Relaxed surfaces of SbCa2Rb3O6 (C2/m)

Miller indices refer to the conventional cell with roughly a = 5.9 Å, b = 10.3 Å, c = 6.8 Å, beta = 106.9°. A slab's termination, or an adsorbate's site, needn't be the most stable one. Unless it was free, the lattice is the bulk crystal's, which may come from another functional.

A (10-1) slab (10 Ca, 30 O, 15 Rb and 5 Sb atoms), relaxed in r2SCAN:
60
Lattice="7.5347 0 0 0 10.2418 0 0 0 26.9202" pbc="T T F"
Rb 2.151 5.121 7.722
Rb 2.122 1.706 8.132
Rb 2.122 8.535 8.132
O 4.386 0 8.25
O 4.603 3.705 8.299
O 4.603 6.537 8.299
Ca 5.877 1.667 8.528
O 7.326 3.695 8.549
O 7.326 6.547 8.549
Ca 5.877 8.574 8.528
Sb 5.924 5.121 8.692
O 0.027 0 8.867
O 5.901 5.121 10.648
O 6.166 1.496 10.806
O 6.166 8.746 10.806
Sb 0.023 0 10.91
Rb 3.635 3.349 10.886
Rb 3.635 6.893 10.886
Rb 3.767 0 10.956
O 1.416 1.485 11.027
Ca 0.043 3.398 10.965
Ca 0.043 6.844 10.965
O 1.416 8.757 11.027
O 1.599 5.121 11.43
O 7.501 0 12.948
O 0.163 3.627 13.325
O 0.163 6.615 13.325
Ca 1.552 1.692 13.46
Rb 5.32 1.765 13.46
Sb 1.552 5.121 13.46
Rb 5.32 5.121 13.46
Ca 1.552 8.55 13.46
Rb 5.32 8.477 13.46
O 2.941 3.627 13.595
O 2.941 6.615 13.595
O 3.138 0 13.972
O 1.506 5.121 15.49
O 1.688 1.485 15.893
O 1.688 8.757 15.893
Sb 3.081 0 16.01
Rb 6.872 0 15.964
Rb 7.004 3.349 16.034
Ca 3.062 3.398 15.956
Ca 3.062 6.844 15.956
Rb 7.004 6.893 16.034
O 4.473 1.496 16.115
O 4.473 8.746 16.115
O 4.738 5.121 16.272
O 3.077 0 18.054
Sb 4.715 5.121 18.228
Ca 4.762 1.667 18.392
O 3.313 3.695 18.371
O 3.313 6.547 18.371
Ca 4.762 8.574 18.392
O 6.036 3.705 18.621
O 6.036 6.537 18.621
O 6.253 0 18.67
Rb 0.982 1.706 18.789
Rb 0.982 8.535 18.789
Rb 0.953 5.121 19.198

A (131) slab (10 Ca, 30 O, 15 Rb and 5 Sb atoms), relaxed in r2SCAN:
60
Lattice="8.268 0 0 -4.0292 9.3299 0 0 0 26.9392" pbc="T T F"
Rb 6.904 2.48 7.686
Rb 0.003 5.605 8.13
Rb 1.418 8.753 8.125
O 8.236 0.02 8.185
O 1.713 3.282 8.28
O 2.861 5.877 8.371
Ca 2.007 0.912 8.531
O 4.186 2.15 8.547
O 5.351 4.757 8.539
Ca 4.855 7.209 8.527
Sb 3.492 4.03 8.696
O -1.196 8.028 8.881
O 3.474 4.019 10.651
O 2.172 0.637 10.815
O -3.084 7.244 10.814
Rb 7.577 0.282 10.862
Rb 0.679 3.4 10.877
Sb -1.2 8.031 10.919
Ca 4.273 1.777 10.973
Ca 5.695 4.924 10.974
O -0.525 6.1 11.035
Rb 2.203 6.538 11
O 0.683 8.802 11.032
O 6.373 2.72 11.445
O -1.237 8.048 12.958
O 4.46 1.949 13.343
O 5.684 4.674 13.329
Rb 1.53 1.207 13.472
Sb 6.343 2.739 13.47
Rb 2.889 4.272 13.467
Ca -0.511 5.854 13.469
Rb 4.329 7.404 13.47
Ca 0.901 8.955 13.47
O 7.003 0.805 13.61
O -0.041 3.53 13.596
O 1.626 6.761 13.981
O 6.314 2.759 15.494
O -0.293 6.007 15.908
Rb -1.813 8.27 15.939
O 0.915 8.709 15.904
Ca 6.992 0.555 15.965
Ca 0.146 3.702 15.966
Sb 1.59 6.778 16.02
Rb 3.74 2.079 16.062
O 2.247 4.842 16.124
Rb 5.11 5.197 16.077
O 3.473 7.565 16.126
O 0.945 1.46 16.288
O 1.586 6.781 18.058
Sb 0.927 1.449 18.243
O 7.336 0.722 18.4
O 0.232 3.329 18.392
Ca 2.412 4.567 18.408
Ca 3.803 7.6 18.412
O -2.471 8.932 18.568
O 2.706 2.197 18.659
O 4.451 5.459 18.754
Rb -1.028 6.056 18.814
Rb 0.387 9.204 18.809
Rb 5.783 2.999 19.253

A (001) slab (8 Ca, 24 O, 12 Rb and 4 Sb atoms), relaxed in r2SCAN:
48
Lattice="5.9176 0 0 0 10.2418 0 0 0 28.7293" pbc="T T F"
Rb 1.856 10.109 8.07
Rb 1.144 5.478 8.249
Rb 3.956 3.148 8.295
O 2.825 1.545 10.047
O 5.801 3.759 9.983
O 3.206 5.142 9.969
O 0.296 0.118 10.101
O 5.792 6.667 10.057
O 2.782 8.872 10.103
Ca 4.924 8.622 10.983
Sb 4.91 5.21 11.132
Ca 1.977 6.95 11.148
Sb 1.972 0.09 11.25
Ca 4.948 1.745 11.164
Ca 1.941 3.474 11.172
O 4.072 3.715 12.223
O 4.042 6.677 12.223
O 3.689 0.097 12.326
O 1.122 1.585 12.336
O 0.7 5.189 12.272
O 1.096 8.845 12.322
Rb 2.959 5.194 14.341
Rb 5.899 6.975 14.285
Rb 5.894 0.073 14.389
Rb 2.954 1.854 14.444
Rb 5.88 3.444 14.36
Rb 2.974 8.564 14.37
O 1.84 3.724 16.407
O 5.165 5.218 16.403
O 1.814 6.706 16.393
O 2.236 0.068 16.457
O 4.811 1.557 16.507
O 4.781 8.836 16.506
Sb 0.964 5.211 17.48
Sb 3.943 0.089 17.597
Ca 0.958 1.829 17.582
Ca 3.905 6.866 17.566
Ca 0.995 8.595 17.557
Ca 3.93 3.501 17.746
O 0.154 3.751 18.626
O 2.64 5.239 18.628
O 3.061 1.546 18.672
O 0.111 6.666 18.682
O 3.053 8.88 18.747
O 5.648 0.021 18.761
Rb 4.898 8.269 20.434
Rb 1.792 0.357 20.481
Rb 1.08 4.988 20.659

A (20-1) slab (16 Ca, 48 O, 24 Rb and 8 Sb atoms), relaxed in r2SCAN:
96
Lattice="8.268 0 0 -3.849 16.0818 0 0 0 27.5956" pbc="T T F"
Rb 4.421 9.569 7.018
Rb 0.761 14.91 6.973
Rb 0.157 3.971 7.097
O 0.615 12.749 8.369
O 2.256 4.563 8.456
O 0.072 1.781 8.688
O 4.636 7.608 8.699
O -1.897 9.805 8.71
O 2.724 15.584 8.681
Ca 4.102 5.371 9.422
Ca 0.177 10.805 9.404
Ca 2.386 13.349 9.542
Sb 8.203 0.06 9.623
Ca 2.158 2.656 9.55
Sb 6.284 8.084 9.665
O 1.865 0.345 10.096
O 6.41 6.139 10.077
O -0.08 8.42 10.12
O 4.522 14.212 10.143
Rb -1.036 13.872 10.392
O 4.206 3.231 10.495
Rb 0.851 5.845 10.526
O 2.286 11.217 10.478
Rb 4.758 0.526 10.629
Rb 6.915 3.325 10.62
Rb 2.766 8.542 10.633
Rb 5.051 11.366 10.681
O 7.534 0.595 11.382
O 5.595 8.613 11.41
O 3.48 5.669 11.645
O -0.277 11.378 11.616
O 1.649 3.318 11.682
O 1.577 13.701 11.653
Sb 3.541 3.739 12.337
Sb 1.61 11.765 12.315
Ca 1.434 1.053 12.398
Ca 5.63 6.392 12.382
Ca -0.498 9.113 12.39
Ca 3.731 14.455 12.406
O 3.586 1.797 12.984
O 5.428 4.148 12.995
O 1.643 9.84 12.984
O 3.501 12.18 12.977
O -0.577 6.969 13.407
O -2.489 15.018 13.436
Rb 6.26 1.597 13.795
Rb 0.085 4.249 13.796
Rb 2.229 6.97 13.8
Rb 4.322 9.623 13.8
Rb -1.832 12.302 13.806
Rb 0.297 15 13.79
O 2.891 4.25 14.188
O 0.954 12.283 14.16
O 0.671 1.38 14.611
O 5.154 7.071 14.601
O -1.272 9.423 14.611
O 3.232 15.121 14.619
Ca 2.813 2.106 15.206
Ca 4.952 4.827 15.214
Ca 0.88 10.166 15.198
Ca 3.002 12.846 15.189
Sb -1.227 7.481 15.258
Sb -3.145 15.537 15.281
O 0.665 7.901 15.914
O -3.112 13.601 15.943
O -1.166 5.551 15.95
O -1.258 15.923 15.98
O 4.987 2.607 16.186
O 3.048 10.625 16.213
Rb 1.683 15.936 16.915
Rb -0.452 2.678 16.962
Rb 3.667 7.894 16.976
Rb -2.443 10.693 16.967
O 0.029 0.002 17.117
Rb 1.464 5.375 17.07
O -1.892 7.988 17.101
Rb -0.499 13.429 17.203
O 2.394 2.799 17.475
O 4.173 5.081 17.518
O 0.449 10.875 17.499
O 2.211 13.089 17.453
Sb 4.299 3.135 17.93
Ca 0.156 8.563 18.046
Sb 2.38 11.159 17.973
Ca 4.348 13.952 18.054
Ca 2.137 0.415 18.192
Ca 6.481 5.848 18.173
O 4.211 1.414 18.886
O 5.946 3.612 18.897
O 2.243 9.439 18.908
O 4.009 11.717 18.915
O 0.059 6.656 19.139
O -2.15 14.552 19.226
Rb 2.157 7.248 20.499
Rb 6.162 1.651 20.578
Rb -2.296 12.392 20.622
